Relaxed structures from a DFT study of interstitial O next to interstitial O in Al2O3 (R-3c)

They can include metastable forms, forms that only their symmetry keeps from distorting, and reference structures, such as a clean host or a free molecule. Many lattices were held, and may come from another functional. Learned potentials proposed many of the starting structures, and made any amorphous part.

A supercell with the defect (76 Al and 116 O atoms, charge -1, net moment 1 μB), relaxed in HSE06:
192
Lattice="4.7596 10.9917 -4.3321 7.1393 -9.6178 -4.3321 -11.8989 -1.374 -4.3321" pbc="T T T"
Al -0.008 0.006 -11.065
Al -0.006 -2.749 -10.6
Al -2.387 1.385 -10.585
Al 2.38 1.372 -10.577
O -0.919 -4.128 -9.762
O -3.108 -2.87 -9.773
O 1.65 -2.863 -9.757
O -0.731 -1.264 -9.755
O -3.106 -5.373 -9.747
O 4.021 -1.264 -9.747
O -3.306 0.001 -9.746
O 1.458 -0.001 -9.743
O 6.19 -0.011 -9.741
O -0.731 1.263 -9.741
O 4.022 1.256 -9.737
O -3.113 2.873 -9.742
O 1.648 2.858 -9.735
O -0.917 4.13 -9.735
O -3.104 5.382 -9.736
O 8.668 1.244 -9.604
Al -4.751 -5.473 -8.901
Al 0.004 -5.499 -8.923
Al -2.389 -1.391 -8.92
Al 2.378 -1.378 -8.906
Al 7.151 -1.363 -8.912
Al -4.769 2.745 -8.915
Al -0.009 2.748 -8.901
Al 4.76 2.734 -8.899
Al -2.359 6.859 -8.887
Al 9.503 0.002 -8.453
Al -2.381 -4.135 -8.443
Al 2.39 -4.129 -8.436
Al -4.757 -0.003 -8.424
Al -0.003 -0.003 -8.435
Al 4.75 -0.009 -8.418
Al -2.388 4.121 -8.42
Al 2.379 4.11 -8.417
Al -4.759 8.241 -8.384
Al -4.747 -8.203 -8.346
O -3.851 -1.433 -7.658
O -1.639 -8.356 -7.568
O 0.729 -6.767 -7.584
O -4.018 -6.74 -7.553
O -6.199 -5.496 -7.573
O -1.458 -5.512 -7.593
O 3.3 -5.492 -7.579
O 0.728 -4.27 -7.627
O -4.026 -4.237 -7.582
O 5.488 -4.2 -7.592
O -1.657 -2.663 -7.629
O -6.416 -2.636 -7.579
O 3.12 -2.64 -7.601
O 7.863 -2.631 -7.588
O 0.938 -1.389 -7.622
O 5.672 -1.373 -7.578
O 10.443 -1.371 -7.583
O -6.405 -0.104 -7.575
O -1.641 -0.118 -7.585
O 3.1 -0.118 -7.565
O 7.856 -0.128 -7.558
O -4.055 1.538 -7.646
O 0.722 1.481 -7.577
O 5.478 1.475 -7.579
O 10.244 1.493 -7.565
O 3.292 2.735 -7.573
O -6.23 2.764 -7.588
O -1.469 2.754 -7.588
O 8.054 2.764 -7.552
O -4.035 4.027 -7.58
O 0.725 4.013 -7.58
O 5.481 3.986 -7.584
O -6.409 5.615 -7.586
O -1.647 5.608 -7.578
O 3.104 5.588 -7.58
O -3.828 6.872 -7.569
O 0.925 6.874 -7.591
O -6.406 8.141 -7.571
O -1.649 8.126 -7.573
O -4.026 9.728 -7.575
O -3.811 -9.609 -7.545
O -6.413 -8.332 -7.533
Al 0.01 -2.793 -6.838
Al 9.515 -2.735 -6.753
Al -7.138 -6.863 -6.726
Al -2.369 -6.871 -6.729
Al 2.382 -6.881 -6.742
Al -4.759 -2.752 -6.748
Al 4.757 -2.74 -6.744
Al -7.142 1.391 -6.744
Al -2.432 1.378 -6.748
Al 2.366 1.365 -6.721
Al 7.135 1.372 -6.74
Al -4.762 5.498 -6.742
Al 0.008 5.51 -6.738
Al 4.753 5.466 -6.742
Al -2.377 9.618 -6.736
Al -4.755 -5.496 -6.25
Al 0.008 -5.539 -6.276
Al 4.772 -5.485 -6.262
Al -2.401 -1.369 -6.269
Al 2.362 -1.409 -6.255
Al 7.135 -1.364 -6.264
Al -7.11 -1.343 -6.255
Al 4.745 2.73 -6.253
Al -9.504 2.768 -6.257
Al -4.763 2.752 -6.265
Al -0.007 2.777 -6.27
Al 7.14 6.845 -6.263
Al 2.39 6.898 -6.263
Al 2.375 -9.64 -6.248
Al -2.378 6.874 -6.25
O -3.361 0.119 -5.745
O -0.631 -1.624 -5.583
O 1.5 -2.885 -5.53
O -0.952 1.441 -5.45
O 1.643 -8.142 -5.417
O -0.923 -6.89 -5.415
O 3.853 -6.881 -5.425
O -3.108 -5.615 -5.41
O 1.662 -5.644 -5.428
O 6.421 -5.555 -5.406
O -0.743 -4.087 -5.446
O -5.481 -4.013 -5.412
O 4.055 -4.018 -5.418
O -8.016 -2.738 -5.385
O -3.299 -2.748 -5.422
O 6.218 -2.731 -5.409
O -10.226 -1.496 -5.414
O -5.497 -1.501 -5.412
O 4.01 -1.496 -5.404
O -7.87 0.119 -5.413
O 1.591 0.089 -5.403
O 6.388 0.115 -5.42
O -10.404 1.431 -5.368
O -5.713 1.394 -5.423
O 3.806 1.362 -5.404
O -7.867 2.646 -5.42
O -3.121 2.642 -5.4
O 1.637 2.639 -5.415
O 6.391 2.63 -5.421
O -5.485 4.234 -5.426
O 4.025 4.229 -5.419
O -0.726 4.256 -5.422
O -3.3 5.498 -5.418
O 1.463 5.506 -5.424
O 6.215 5.486 -5.42
O -0.726 6.77 -5.421
O 4.046 6.762 -5.425
O 6.449 8.339 -5.38
O 1.656 8.354 -5.422
O 3.841 9.64 -5.367
O 6.493 -8.006 -5.218
Al -0.164 -0.03 -4.819
Al 4.757 -8.253 -4.566
Al 2.418 -4.172 -4.589
Al -2.392 -4.136 -4.574
Al -9.509 0.022 -4.56
Al -4.759 0.013 -4.61
Al 4.744 0 -4.569
Al -2.375 4.134 -4.576
Al 2.375 4.127 -4.573
Al 4.759 8.258 -4.579
Al 0.016 -2.91 -4.209
O -1.924 -0.372 -4.172
Al 2.376 -6.893 -4.092
Al 4.783 -2.759 -4.095
Al -4.759 -2.733 -4.084
Al -7.135 1.373 -4.093
Al 0 5.515 -4.097
Al 4.758 5.508 -4.097
Al -2.362 1.415 -3.971
Al 2.322 1.376 -4.048
O 1.2 -1.729 -3.424
O 3.122 -5.411 -3.257
O 0.942 -4.216 -3.282
O -1.613 -2.899 -3.275
O -6.231 -0.003 -3.253
O -4.064 1.265 -3.278
O 3.112 2.874 -3.252
O 3.113 5.398 -3.256
O 3.185 -2.925 -3.217
O -4.069 -1.262 -3.224
O 0.099 -0.888 -3.247
O 3.315 0.007 -3.226
O 0.747 1.39 -3.161
O -1.628 2.951 -3.247
O 0.936 4.168 -3.243
Al -2.306 -1.279 -2.532
O -1.633 0.519 -2.52
Al 0.024 2.829 -2.362
Al 2.553 -1.418 -2.32
Al -0.005 0.175 -1.772
